Relaxed surfaces of La7Mo7O30 (R-3)

Miller indices refer to the conventional cell with roughly a = 17.3 Å, c = 6.9 Å. A slab's termination, or an adsorbate's site, needn't be the most stable one. Unless it was free, the lattice is the bulk crystal's, which may come from another functional.

A (12-32) slab (21 La, 21 Mo and 90 O atoms, net moment 9 μB), relaxed in r2SCAN+U with the first 62 atoms held:
132
Lattice="10.8743 0 0 -2.8957 18.183 0 0 0 25.9865" pbc="T T F"
O 7.602 8.913 10.791
O 7.114 15.827 10.824
O 0.092 4.737 10.859
O 2.199 0.946 11.134
O 7.339 6.281 11.191
O 1.898 14.366 11.176
O -1.21 16.514 11.182
O 8.524 0.138 11.311
O 10.492 2.188 11.537
O 2.924 7.972 11.522
O 4.892 10.022 11.747
O 6.076 3.879 11.868
O 0.343 9.214 11.925
O 0.856 11.829 11.877
O 8.622 13.977 11.883
O 2.45 5.422 12.2
O 3.406 12.515 12.235
O 5.814 1.247 12.268
O 5.004 15.963 12.311
O 7.203 11.187 12.447
O 0.999 17.232 12.375
La 1.77 2.987 12.509
Mo 5.554 11.843 12.491
O 4.862 6.52 12.562
O -0.748 6.933 12.579
La 8.749 4.772 12.682
Mo -0.754 17.533 12.74
O -2.811 17.811 12.702
Mo 1.928 13.588 12.817
La 6.404 8.4 12.887
Mo 9.426 1.068 12.993
La 2.541 10.16 12.993
La -1.321 11.92 13.099
Mo 5.837 2.787 13.247
Mo 3.154 6.732 13.169
O 7.893 2.508 13.284
La 7.208 15.548 13.305
O 5.831 13.386 13.407
O 0.221 13.8 13.424
Mo -0.471 8.476 13.496
O 8.755 9.132 13.54
La 3.313 17.332 13.477
O 4.084 3.087 13.612
O 2.165 0.889 13.718
O 0.079 4.356 13.675
O 1.677 7.804 13.751
O 2.633 14.897 13.787
O 7.335 6.342 14.104
O 4.227 8.491 14.109
O 4.74 11.106 14.062
O -0.993 16.441 14.119
O 0.191 10.298 14.239
O 5.465 18.132 14.449
O 2.159 12.347 14.465
O 10.329 1.999 14.675
O 6.293 3.805 14.805
O 3.185 5.954 14.81
O 8.618 14.038 14.795
O 5.78 1.191 14.852
O 4.991 15.582 15.127
O 8.843 4.492 15.163
O 8.355 11.407 15.196
O 3.128 2.538 7.749
O -0.588 4.52 8.214
O 6.989 7.246 8.466
O 2.263 0.074 8.794
O 5.006 10.393 9.004
O 0.645 2.264 9.123
O 1.01 12.08 9.098
O 5.627 17.32 9.119
Mo 3.003 1.751 9.243
O 0.472 9.316 9.327
O 7.726 13.434 9.262
O -1.006 15.06 9.25
O 4.647 1.013 9.493
O 9.6 7.107 9.466
O 4.324 7.345 9.486
Mo -0.53 3.569 9.618
O 4.488 14.822 9.676
La 7.117 11.079 9.778
O 8.57 3.162 9.895
Mo 7.924 7.366 9.882
La 3.391 12.594 9.855
La 0.802 16.772 9.984
Mo 4.075 9.099 10.08
La 7.01 1.342 10.223
Mo 0.464 10.844 10.215
Mo 8.461 14.667 10.24
La 0.044 0.173 10.256
O 3.175 3.335 10.359
O 2.584 10.441 10.472
O -1.309 11.19 10.513
Mo 4.921 16.341 10.462
La 4.548 5.316 10.556
O 3.273 17.127 10.571
La 0.753 7.236 10.71
O 5.592 12.456 10.683
O -0.514 7.854 15.3
La 4.33 13.078 15.279
O 1.809 3.197 15.412
La 0.535 15.002 15.431
Mo 0.16 3.983 15.524
O 6.394 9.119 15.474
O 2.499 9.883 15.512
O 1.887 16.99 15.623
La 7.937 1.962 15.725
Mo 7.492 5.652 15.744
La 0.972 0.805 15.773
Mo 4.621 9.47 15.77
Mo 1.008 11.219 15.907
La 4.284 3.537 16.004
La 1.685 7.738 16.136
Mo 8.033 12.953 16.105
La 8.841 9.236 16.208
O 7.357 17.192 16.152
O 0.594 5.499 16.312
Mo 5.589 16.751 16.379
O 3.331 1.138 16.497
O 0.763 12.971 16.504
O 6.356 13.218 16.521
Mo 4.975 0.382 16.746
O 6.076 5.274 16.723
O 8.229 6.883 16.726
O 4.617 11 16.658
O 4.394 18.05 16.85
O 10.326 3.005 16.866
O 4.069 8.243 16.891
O 0.087 9.91 16.98
O 5.718 2.053 17.194
O -1.906 13.07 17.52
O 5.618 15.795 17.779
O 1.932 17.774 18.235

A (12-32) slab (21 La, 21 Mo and 90 O atoms, net moment 9 μB), relaxed in r2SCAN+U with the first 62 atoms held:
132
Lattice="10.8743 0 0 -2.8957 18.183 0 0 0 25.9865" pbc="T T F"
O 7.602 8.913 9.542
O 0.092 4.737 9.61
O 7.114 15.827 9.575
O 2.199 0.946 9.885
O 7.339 6.281 9.942
O 1.898 14.366 9.927
O -1.21 16.514 9.933
O 8.524 0.138 10.063
O 10.492 2.188 10.288
O 2.924 7.972 10.273
O 4.892 10.022 10.499
O 6.076 3.879 10.619
O 0.856 11.829 10.628
O 8.622 13.977 10.634
O 0.343 9.214 10.676
O 5.814 1.247 11.019
O 2.45 5.422 10.951
O 3.406 12.515 10.986
O 5.004 15.963 11.063
O 0.999 17.232 11.126
O 7.203 11.187 11.198
Mo 5.554 11.843 11.242
La 1.77 2.987 11.261
O 4.862 6.52 11.313
O -0.748 6.933 11.331
La 8.749 4.772 11.433
Mo -0.754 17.533 11.491
O -2.811 17.811 11.453
La 6.404 8.4 11.639
Mo 1.928 13.588 11.568
Mo 9.426 1.068 11.745
La 2.541 10.16 11.745
Mo 3.154 6.732 11.921
La -1.321 11.92 11.85
O 7.893 2.508 12.036
Mo 5.837 2.787 11.998
La 7.208 15.548 12.056
Mo -0.471 8.476 12.247
O 5.831 13.386 12.158
O 0.221 13.8 12.176
La 3.313 17.332 12.228
O 8.755 9.132 12.291
O 4.084 3.087 12.363
O 0.079 4.356 12.426
O 2.165 0.889 12.47
O 1.677 7.804 12.503
O 2.633 14.897 12.538
O 4.74 11.106 12.813
O 7.335 6.342 12.855
O 4.227 8.491 12.861
O -0.993 16.441 12.87
O 0.191 10.298 12.99
O 2.159 12.347 13.216
O 5.465 18.132 13.201
O 10.329 1.999 13.426
O 8.618 14.038 13.547
O 5.78 1.191 13.604
O 6.293 3.805 13.556
O 3.185 5.954 13.562
O 8.843 4.492 13.914
O 8.355 11.407 13.947
O 4.991 15.582 13.879
O 3.153 2.539 6.501
O -0.531 4.531 6.958
O 6.984 7.249 7.217
O 2.259 0.078 7.541
O 4.955 10.444 7.768
O 1.008 12.07 7.848
O 0.685 2.27 7.881
O 5.634 17.311 7.873
Mo 3 1.749 7.99
O 7.728 13.43 8.01
O -1.004 15.053 8.006
O 0.464 9.315 8.082
O 4.642 0.996 8.247
O 9.596 7.101 8.215
O 4.311 7.354 8.226
Mo -0.506 3.57 8.354
O 4.491 14.816 8.421
La 7.107 11.085 8.532
O 8.602 3.124 8.573
Mo 7.921 7.366 8.632
La 3.409 12.559 8.595
La 0.806 16.776 8.735
Mo 4.067 9.096 8.831
La 0.042 0.176 9.011
La 7.01 1.327 8.967
Mo 0.458 10.844 8.971
Mo 8.461 14.665 8.991
O 3.192 3.334 9.113
O 2.576 10.434 9.23
Mo 4.922 16.33 9.211
La 4.539 5.308 9.309
O -1.318 11.193 9.265
O 3.274 17.12 9.316
O 5.606 12.477 9.445
La 0.75 7.233 9.461
O -0.524 7.841 14.044
La 4.332 13.086 14.028
O 1.809 3.198 14.172
O 6.4 9.126 14.224
La 0.545 15.012 14.18
Mo 0.16 3.988 14.279
O 2.507 9.886 14.259
O 1.892 16.982 14.375
La 0.972 0.808 14.521
La 7.936 1.96 14.478
Mo 7.496 5.654 14.497
Mo 4.625 9.475 14.519
Mo 1.016 11.223 14.659
La 4.277 3.538 14.754
La 1.674 7.762 14.894
Mo 8.036 12.953 14.857
O 7.36 17.191 14.91
La 8.85 9.235 14.956
O 0.591 5.502 15.067
Mo 5.592 16.748 15.134
O 3.338 1.136 15.243
O 0.773 12.964 15.264
O 6.362 13.218 15.274
O 4.62 11.004 15.407
Mo 4.982 0.384 15.501
O 6.085 5.268 15.481
O 8.23 6.888 15.478
O 10.323 3.009 15.617
O 4.075 8.249 15.641
O 4.4 18.047 15.608
O 0.128 9.874 15.72
O 5.722 2.055 15.95
O -1.901 13.07 16.272
O 5.62 15.787 16.53
O 1.933 17.774 16.988

A (12-32) slab (21 La, 21 Mo and 90 O atoms, net moment 9 μB), relaxed in r2SCAN+U with the first 38 atoms held:
132
Lattice="10.8743 0 0 -2.8957 18.183 0 0 0 25.9865" pbc="T T F"
O 3.153 2.539 6.5
O -0.531 4.531 6.957
O 6.984 7.249 7.216
O 2.259 0.078 7.54
O 4.955 10.444 7.767
O 1.008 12.07 7.847
O 0.685 2.27 7.879
O 5.634 17.311 7.872
Mo 3 1.749 7.989
O 7.728 13.43 8.008
O -1.004 15.053 8.004
O 0.464 9.315 8.08
O 4.642 0.996 8.245
O 9.596 7.101 8.214
O 4.311 7.354 8.224
Mo -0.506 3.57 8.352
O 4.491 14.816 8.42
La 7.107 11.085 8.531
O 8.602 3.124 8.571
Mo 7.921 7.366 8.631
La 3.409 12.559 8.594
La 0.806 16.776 8.734
Mo 4.067 9.096 8.829
La 0.042 0.176 9.01
La 7.01 1.327 8.966
Mo 0.458 10.844 8.969
Mo 8.461 14.665 8.99
O 3.192 3.334 9.111
O 2.576 10.434 9.229
Mo 4.922 16.33 9.209
La 4.539 5.308 9.307
O -1.318 11.193 9.264
O 3.274 17.12 9.315
O 5.606 12.477 9.443
La 0.75 7.233 9.46
O 7.602 8.913 9.541
O 0.092 4.737 9.609
O 7.114 15.827 9.574
O 7.309 6.07 9.724
O 2.203 0.984 9.999
O 1.735 14.393 9.987
O -1.19 16.655 10.023
O 8.589 0.155 10.09
O -0.345 2.242 10.312
O 6.116 3.619 10.302
O 2.891 8.089 10.386
O 4.896 10.025 10.471
O -1.949 13.837 10.451
O 0.299 9.299 10.701
O 0.868 11.872 10.658
O 5.884 1.109 10.93
O 2.58 5.55 10.87
O 3.46 12.624 10.911
O 4.909 15.903 11.036
O -0.929 7.006 11.136
O 7.208 11.246 11.12
La 1.688 3.089 11.157
O 0.995 17.252 11.233
La 8.7 4.802 11.325
O 4.952 6.624 11.258
Mo 5.466 12.049 11.278
O -2.793 17.881 11.501
Mo 1.795 13.554 11.565
Mo -0.725 17.709 11.552
Mo 9.445 1.127 11.725
La 2.587 10.182 11.725
La -1.386 11.816 11.741
La 6.432 8.723 11.817
Mo 5.818 2.695 11.875
O 7.968 2.601 11.961
Mo 3.285 6.857 11.992
O 4.098 3.178 12.142
Mo -0.451 8.482 12.241
La 6.859 15.998 12.219
O 5.744 13.475 12.325
La 3.329 17.33 12.331
O 0.162 13.762 12.378
O 2.149 1.096 12.511
O 1.611 7.757 12.541
O 8.711 9.312 12.5
O 2.518 14.827 12.687
O -0.322 4.563 12.777
O 4.211 8.5 12.882
O 4.785 11.109 12.923
O 7.463 6.497 12.976
O 2.232 12.228 13.033
O 5.506 17.989 13.014
O 0.101 10.418 13.118
O 8.264 14.14 13.132
O -0.976 16.749 13.115
O 6.326 3.874 13.277
O 5.829 1.341 13.383
O 10.292 1.965 13.442
O 3.308 5.983 13.562
O 1.825 3.391 14.024
O -0.526 7.858 13.982
O 4.961 15.584 14.143
O 2.555 9.929 14.242
La 4.23 13.096 14.183
O 6.38 9.323 14.3
La 0.559 15.167 14.278
La 7.948 2.139 14.389
La 0.995 0.856 14.531
La 4.309 3.764 14.533
Mo 0.219 4.086 14.462
O 8.904 11.836 14.529
O 1.956 17.177 14.477
Mo 4.603 9.619 14.587
Mo 7.462 5.926 14.681
Mo 1.125 11.296 14.65
O 8.64 4.572 14.774
Mo 8.245 13.497 14.768
La 8.944 9.441 14.938
La 1.662 7.856 14.961
O 7.244 17.275 15.041
O 3.387 1.351 15.184
O 5.885 5.499 15.343
O 0.689 5.563 15.305
O 1.289 13.053 15.254
Mo 5.521 16.826 15.349
O 6.6 13.471 15.357
O 7.258 0.039 15.537
Mo 4.996 0.588 15.532
O 4.559 11.107 15.549
O -1.467 14.505 15.635
O -0.284 2.904 15.71
O 8.072 7.25 15.659
O 4.074 8.337 15.656
O 0.305 9.857 15.733
O 5.81 2.255 15.774
O 5.477 16.031 16.84
O 1.902 18.129 17.079

A (12-32) slab with OH added as an adsorbate (1 H, 21 La, 21 Mo and 91 O atoms, net moment 8 μB), relaxed in r2SCAN+U with the first 38 atoms held:
134
Lattice="10.8743 0 0 -2.8957 18.183 0 0 0 25.9865" pbc="T T F"
O 3.153 2.539 6.5
O -0.531 4.531 6.957
O 6.984 7.249 7.216
O 2.259 0.078 7.54
O 4.955 10.444 7.767
O 1.008 12.07 7.847
O 0.685 2.27 7.879
O 5.634 17.311 7.872
Mo 3 1.749 7.989
O 7.728 13.43 8.008
O -1.004 15.053 8.004
O 0.464 9.315 8.08
O 4.642 0.996 8.245
O 9.596 7.101 8.214
O 4.311 7.354 8.224
Mo -0.506 3.57 8.352
O 4.491 14.816 8.42
La 7.107 11.085 8.531
O 8.602 3.124 8.571
Mo 7.921 7.366 8.631
La 3.409 12.559 8.594
La 0.806 16.776 8.734
Mo 4.067 9.096 8.829
La 0.042 0.176 9.01
La 7.01 1.327 8.966
Mo 0.458 10.844 8.969
Mo 8.461 14.665 8.99
O 3.192 3.334 9.111
O 2.576 10.434 9.229
Mo 4.922 16.33 9.209
La 4.539 5.308 9.307
O -1.318 11.193 9.264
O 3.274 17.12 9.315
O 5.606 12.477 9.443
La 0.75 7.233 9.46
O 7.602 8.913 9.541
O 0.092 4.737 9.609
O 7.114 15.827 9.574
O 7.299 6.07 9.721
O 1.801 14.407 9.918
O 2.215 0.96 10.028
O -1.192 16.654 10.005
O 8.578 0.169 10.084
O -0.328 2.21 10.313
O 6.102 3.614 10.288
O 2.899 8.096 10.397
O 4.921 10.023 10.463
O -1.989 13.868 10.479
O 0.882 11.905 10.632
O 0.301 9.27 10.673
O 5.861 1.1 10.922
O 2.582 5.556 10.89
O 3.473 12.631 10.91
O 4.972 15.924 11.04
O -0.967 7.016 11.134
O 7.216 11.26 11.115
La 1.665 3.095 11.183
O 4.955 6.66 11.279
Mo 5.477 12.036 11.262
O 0.96 17.2 11.299
La 8.672 4.806 11.351
Mo 1.819 13.599 11.52
Mo -0.757 17.712 11.543
O -2.818 17.814 11.502
Mo 9.447 1.096 11.734
La 2.567 10.211 11.719
La 6.451 8.739 11.813
La -1.356 11.877 11.769
O 7.967 2.581 11.938
Mo 5.808 2.686 11.863
Mo 3.282 6.872 11.99
O 4.091 3.18 12.137
Mo -0.475 8.482 12.243
O 0.168 13.896 12.247
La 6.936 15.816 12.24
O 5.753 13.505 12.305
La 3.371 17.331 12.334
O 2.113 1.082 12.524
O 8.724 9.396 12.522
O 1.614 7.774 12.555
O -0.285 4.566 12.722
O 2.543 14.854 12.667
O 4.167 8.577 12.909
O 4.769 11.16 12.904
O 7.456 6.532 12.962
O 0.291 10.356 12.979
O 2.15 12.289 13
O 8.334 13.756 13.142
O -1.051 16.72 13.129
O 5.506 18.028 13.064
O 6.338 3.882 13.246
O 5.82 1.349 13.372
O 10.293 1.983 13.433
O 3.327 6.024 13.576
O 1.832 3.424 14.002
O -0.527 7.928 13.989
La 4.297 13.165 14.15
O 4.977 15.625 14.067
La 0.484 15.233 14.158
O 6.38 9.332 14.264
O -1.215 11.882 14.34
La 7.947 2.134 14.371
Mo 0.225 4.121 14.433
O 2.557 10.124 14.369
La 4.322 3.783 14.521
O 1.914 17.186 14.457
La 0.972 0.882 14.559
Mo 4.623 9.68 14.584
Mo 0.977 11.302 14.552
O 8.679 4.603 14.704
Mo 7.491 5.958 14.666
La 1.666 7.909 14.929
Mo 8.359 13.269 14.868
La 8.85 9.577 14.984
O 7.219 17.352 15.13
O 3.377 1.378 15.165
O 6.655 13.652 15.173
O 5.924 5.502 15.333
O 0.693 5.611 15.255
O 1.298 12.878 15.32
Mo 5.5 16.849 15.321
O 7.213 0.041 15.523
Mo 4.978 0.598 15.515
O 4.724 11.18 15.535
O 8.088 7.28 15.644
O -1.454 14.474 15.588
O -0.262 2.949 15.697
O 4.08 8.421 15.667
O 0.282 9.909 15.675
O 5.799 2.265 15.758
O 7.858 11.599 15.987
H 6.948 11.693 16.297
O 5.388 16.001 16.78
O 1.872 18.147 17.063

A (12-32) slab with OH added as an adsorbate (1 H, 21 La, 21 Mo and 91 O atoms, net moment 8 μB), relaxed in r2SCAN+U with the first 38 atoms held:
134
Lattice="10.8743 0 0 -2.8957 18.183 0 0 0 25.9865" pbc="T T F"
O 3.153 2.539 6.5
O -0.531 4.531 6.957
O 6.984 7.249 7.216
O 2.259 0.078 7.54
O 4.955 10.444 7.767
O 1.008 12.07 7.847
O 0.685 2.27 7.879
O 5.634 17.311 7.872
Mo 3 1.749 7.989
O 7.728 13.43 8.008
O -1.004 15.053 8.004
O 0.464 9.315 8.08
O 4.642 0.996 8.245
O 9.596 7.101 8.214
O 4.311 7.354 8.224
Mo -0.506 3.57 8.352
O 4.491 14.816 8.42
La 7.107 11.085 8.531
O 8.602 3.124 8.571
Mo 7.921 7.366 8.631
La 3.409 12.559 8.594
La 0.806 16.776 8.734
Mo 4.067 9.096 8.829
La 0.042 0.176 9.01
La 7.01 1.327 8.966
Mo 0.458 10.844 8.969
Mo 8.461 14.665 8.99
O 3.192 3.334 9.111
O 2.576 10.434 9.229
Mo 4.922 16.33 9.209
La 4.539 5.308 9.307
O -1.318 11.193 9.264
O 3.274 17.12 9.315
O 5.606 12.477 9.443
La 0.75 7.233 9.46
O 7.602 8.913 9.541
O 0.092 4.737 9.609
O 7.114 15.827 9.574
O 7.288 6.058 9.706
O 1.771 14.428 9.894
O 2.197 0.999 9.982
O -1.188 16.665 10.015
O 8.617 0.215 10.11
O 6.154 3.601 10.337
O 10.512 2.187 10.403
O 2.89 8.095 10.384
O 4.898 10.038 10.475
O -1.974 13.864 10.469
O 0.866 11.919 10.623
O 0.284 9.258 10.676
O 2.625 5.559 10.844
O 5.917 1.091 10.939
O 3.461 12.642 10.885
O 4.966 15.924 11.028
La 1.766 3.091 11.11
O 7.188 11.267 11.148
O 4.991 6.648 11.247
O -0.97 6.986 11.167
O 0.984 17.26 11.25
Mo 5.446 12.076 11.28
La 8.54 4.922 11.426
Mo 1.777 13.605 11.494
O -2.82 17.826 11.487
Mo -0.741 17.685 11.559
Mo 9.459 1.09 11.748
La 2.554 10.204 11.72
La 6.445 8.787 11.829
La -1.363 11.867 11.789
Mo 5.84 2.666 11.904
O 8.02 2.594 12.016
Mo 3.331 6.918 11.991
O 4.116 3.137 12.157
Mo -0.459 8.479 12.27
O 5.691 13.525 12.309
O 0.159 13.92 12.253
La 6.924 15.822 12.261
La 3.347 17.296 12.343
O 2.132 1.091 12.493
O 8.736 9.408 12.526
O 1.601 7.755 12.553
O 2.557 14.845 12.64
O 4.162 8.507 12.875
O 4.718 11.168 12.939
O 2.121 12.279 12.937
O 5.577 17.962 12.854
O 7.479 6.55 13.05
O 0.292 10.346 12.988
O -0.579 4.638 13.079
O 8.29 13.79 13.112
O -1.023 16.75 13.114
O 6.35 3.918 13.256
O 5.899 1.343 13.388
O 10.289 1.827 13.36
O 3.318 5.959 13.514
O 1.82 3.447 13.967
O -0.532 7.931 14.021
O 4.878 15.683 14.128
O 6.357 9.397 14.222
La 4.103 13.172 14.181
O 2.635 10.141 14.334
La 0.589 15.106 14.302
La 7.973 2.328 14.443
O -1.19 11.998 14.371
La 1.04 0.825 14.513
La 4.303 3.891 14.52
O 1.969 17.238 14.465
Mo 0.309 4.218 14.564
Mo 4.619 9.778 14.622
Mo 0.988 11.393 14.552
Mo 7.354 6.114 14.806
La 1.685 8.035 14.946
Mo 8.309 13.352 14.852
La 8.902 9.666 14.977
O 7.253 17.292 14.995
O 8.392 4.714 15.12
O 3.388 1.407 15.165
O 1.532 13.202 15.183
O 6.619 13.772 15.158
O 5.714 5.708 15.324
Mo 5.531 16.867 15.345
O 0.841 5.651 15.436
O 7.348 0.143 15.467
Mo 5.017 0.664 15.475
O 4.764 11.237 15.613
O -1.5 14.553 15.58
O 5.818 2.353 15.714
O -0.334 2.978 15.66
O 7.951 7.473 15.74
O 4.099 8.47 15.665
O 0.332 9.963 15.698
O 7.778 11.66 15.898
H 6.848 11.717 16.16
O 5.454 16.113 16.852
O 4.892 0.042 17.037

A (12-32) slab with OH added as an adsorbate (1 H, 21 La, 21 Mo and 91 O atoms, net moment 6 μB), relaxed in r2SCAN+U with the first 38 atoms held:
134
Lattice="10.8743 0 0 -2.8957 18.183 0 0 0 25.9865" pbc="T T F"
O 3.153 2.539 6.5
O -0.531 4.531 6.957
O 6.984 7.249 7.216
O 2.259 0.078 7.54
O 4.955 10.444 7.767
O 1.008 12.07 7.847
O 0.685 2.27 7.879
O 5.634 17.311 7.872
Mo 3 1.749 7.989
O 7.728 13.43 8.008
O -1.004 15.053 8.004
O 0.464 9.315 8.08
O 4.642 0.996 8.245
O 9.596 7.101 8.214
O 4.311 7.354 8.224
Mo -0.506 3.57 8.352
O 4.491 14.816 8.42
La 7.107 11.085 8.531
O 8.602 3.124 8.571
Mo 7.921 7.366 8.631
La 3.409 12.559 8.594
La 0.806 16.776 8.734
Mo 4.067 9.096 8.829
La 0.042 0.176 9.01
La 7.01 1.327 8.966
Mo 0.458 10.844 8.969
Mo 8.461 14.665 8.99
O 3.192 3.334 9.111
O 2.576 10.434 9.229
Mo 4.922 16.33 9.209
La 4.539 5.308 9.307
O -1.318 11.193 9.264
O 3.274 17.12 9.315
O 5.606 12.477 9.443
La 0.75 7.233 9.46
O 7.602 8.913 9.541
O 0.092 4.737 9.609
O 7.114 15.827 9.574
O 7.292 6.06 9.709
O 2.166 1.052 9.947
O 1.79 14.386 9.86
O -1.241 16.684 9.99
O 8.641 0.272 10.086
O 6.188 3.625 10.382
O 2.882 8.099 10.383
O 10.469 2.155 10.526
O 4.891 10.04 10.479
O -1.996 13.865 10.478
O 0.861 11.906 10.625
O 0.274 9.25 10.679
O 2.635 5.565 10.816
O 5.908 1.117 10.926
O 3.462 12.63 10.885
O 4.982 15.963 11.033
La 1.811 3.115 11.116
O 7.183 11.266 11.147
O 1.025 17.176 11.149
O 4.996 6.656 11.243
O -0.991 6.98 11.185
Mo 5.44 12.074 11.277
La 8.48 4.981 11.504
Mo 1.764 13.597 11.474
Mo -0.733 17.719 11.517
O 7.975 17.852 11.556
La 2.542 10.204 11.719
Mo 9.452 1.106 11.792
La 6.442 8.804 11.833
La -1.371 11.863 11.787
Mo 5.839 2.671 11.928
O 8.084 2.58 12.024
Mo 3.339 6.932 11.993
O 4.119 3.141 12.179
O 0.143 13.926 12.214
La 3.242 17.274 12.245
Mo -0.466 8.481 12.28
O 5.692 13.526 12.298
La 6.976 15.783 12.254
O 2.094 1.137 12.48
O 8.728 9.415 12.529
O 1.589 7.749 12.56
O 2.543 14.84 12.614
O 5.549 18.074 12.739
O 4.146 8.497 12.876
O 4.699 11.174 12.939
O 2.109 12.285 12.924
O 0.282 10.347 12.989
O -0.606 4.628 13.129
O 7.432 6.608 13.088
O 8.312 13.816 13.109
O 6.391 3.934 13.249
O -0.992 16.835 13.242
O 5.94 1.35 13.372
O 10.241 1.768 13.444
O 3.314 5.92 13.48
O 1.816 3.425 14.05
O -0.551 7.939 14.035
O 4.827 15.72 14.058
O 6.337 9.426 14.222
La 4.065 13.204 14.153
La 0.52 15.168 14.234
O 2.627 10.166 14.33
La 1.098 0.68 14.449
O -1.219 12.002 14.366
O 2.013 17.247 14.433
La 8.006 2.402 14.508
La 4.285 3.892 14.542
Mo 0.981 11.418 14.549
Mo 0.314 4.241 14.609
Mo 4.606 9.822 14.632
Mo 7.276 6.184 14.849
Mo 8.292 13.364 14.853
O 7.214 17.179 14.883
La 1.669 8.059 14.956
La 8.895 9.689 14.982
O 6.597 13.795 15.116
O 3.424 1.382 15.159
O 8.304 4.792 15.179
O 1.487 13.22 15.155
O 5.632 5.752 15.338
Mo 5.502 16.831 15.321
O 7.407 0.166 15.446
Mo 5.057 0.659 15.455
O 0.86 5.687 15.458
O 4.755 11.278 15.62
O -1.527 14.556 15.599
O 5.834 2.368 15.699
O -0.452 3.093 15.703
O 4.087 8.509 15.671
O 0.323 9.982 15.7
O 7.871 7.538 15.79
O 7.753 11.683 15.904
H 6.819 11.738 16.153
O 5.414 16.059 16.821
O 4.952 0.028 17.015

A (12-32) slab with O added as an adsorbate (21 La, 21 Mo and 91 O atoms, net moment 7 μB), relaxed in r2SCAN+U with the first 38 atoms held:
133
Lattice="10.8743 0 0 -2.8957 18.183 0 0 0 25.9865" pbc="T T F"
O 3.153 2.539 6.5
O -0.531 4.531 6.957
O 6.984 7.249 7.216
O 2.259 0.078 7.54
O 4.955 10.444 7.767
O 1.008 12.07 7.847
O 0.685 2.27 7.879
O 5.634 17.311 7.872
Mo 3 1.749 7.989
O 7.728 13.43 8.008
O -1.004 15.053 8.004
O 0.464 9.315 8.08
O 4.642 0.996 8.245
O 9.596 7.101 8.214
O 4.311 7.354 8.224
Mo -0.506 3.57 8.352
O 4.491 14.816 8.42
La 7.107 11.085 8.531
O 8.602 3.124 8.571
Mo 7.921 7.366 8.631
La 3.409 12.559 8.594
La 0.806 16.776 8.734
Mo 4.067 9.096 8.829
La 0.042 0.176 9.01
La 7.01 1.327 8.966
Mo 0.458 10.844 8.969
Mo 8.461 14.665 8.99
O 3.192 3.334 9.111
O 2.576 10.434 9.229
Mo 4.922 16.33 9.209
La 4.539 5.308 9.307
O -1.318 11.193 9.264
O 3.274 17.12 9.315
O 5.606 12.477 9.443
La 0.75 7.233 9.46
O 7.602 8.913 9.541
O 0.092 4.737 9.609
O 7.114 15.827 9.574
O 7.315 6.092 9.757
O 1.772 14.382 9.929
O 2.194 0.989 10.005
O -1.177 16.66 10.012
O 8.617 0.239 10.128
O 6.156 3.6 10.248
O -0.346 2.173 10.334
O 2.873 8.099 10.381
O 4.943 9.99 10.439
O 0.883 11.833 10.63
O -2.077 13.933 10.56
O 0.274 9.225 10.682
O 5.897 1.105 10.925
O 2.544 5.572 10.858
O 3.472 12.623 10.921
O 5.027 16 11.03
O 7.244 11.257 11.061
La 1.67 3.135 11.162
O 4.929 6.611 11.257
O -0.93 7.027 11.275
Mo 5.503 11.968 11.251
O 0.979 17.251 11.252
La 8.507 4.814 11.462
O -2.802 17.84 11.481
Mo -0.729 17.767 11.528
Mo 1.88 13.629 11.555
Mo 9.475 1.109 11.732
La 2.535 10.197 11.698
La -1.358 11.914 11.735
Mo 5.797 2.71 11.848
La 6.367 8.684 11.807
O 8.023 2.592 11.941
Mo 3.254 6.873 12.001
O 4.094 3.252 12.072
La 7.146 15.579 12.221
Mo -0.543 8.513 12.262
O 5.86 13.512 12.276
O 0.205 13.818 12.258
O 8.735 9.321 12.362
La 3.365 17.343 12.354
O 2.225 1.163 12.481
O 1.58 7.758 12.556
O 2.693 14.857 12.574
O -0.313 4.641 12.743
O 4.791 11.149 12.807
O 4.181 8.498 12.859
O 8.374 0.107 13.027
O 7.42 6.62 12.975
O 0.241 10.277 12.989
O 6.398 3.993 13.126
O 2.214 12.283 13.059
O 10.455 2.001 13.184
O -1.036 16.889 13.151
O 5.796 1.484 13.351
O 3.291 5.976 13.553
O 8.578 14.209 13.559
O 1.822 3.447 14.046
O -0.599 7.883 13.965
O 8.823 11.697 14.004
La 4.31 13.249 14.045
O 5.122 15.744 14.012
O 6.316 9.324 14.236
O 2.566 9.923 14.208
La -0.262 14.898 14.318
La 7.968 2.209 14.395
Mo 0.2 4.15 14.411
La 1.114 0.921 14.498
La 4.349 3.761 14.503
O 2.075 17.338 14.493
Mo 4.537 9.627 14.598
Mo 1.068 11.282 14.592
O 8.636 4.685 14.671
Mo 7.438 6.023 14.677
La 1.593 7.895 14.968
La 8.789 9.631 15.124
O 7.311 17.491 15.067
O 3.434 1.453 15.222
O 0.893 12.954 15.235
O 6.416 13.448 15.185
O 5.876 5.523 15.315
O 0.629 5.591 15.324
Mo 8.098 12.938 15.254
Mo 5.618 16.927 15.307
O 7.326 0.107 15.545
O -0.443 2.903 15.534
O 4.525 11.157 15.456
Mo 5.046 0.63 15.568
O 5.891 2.335 15.731
O 8.02 7.311 15.7
O 4.037 8.38 15.712
O 0.27 9.836 15.667
O -1.694 14.073 16.069
O 8.047 11.528 16.364
O 5.58 16.048 16.746
O 4.848 0.023 17.128
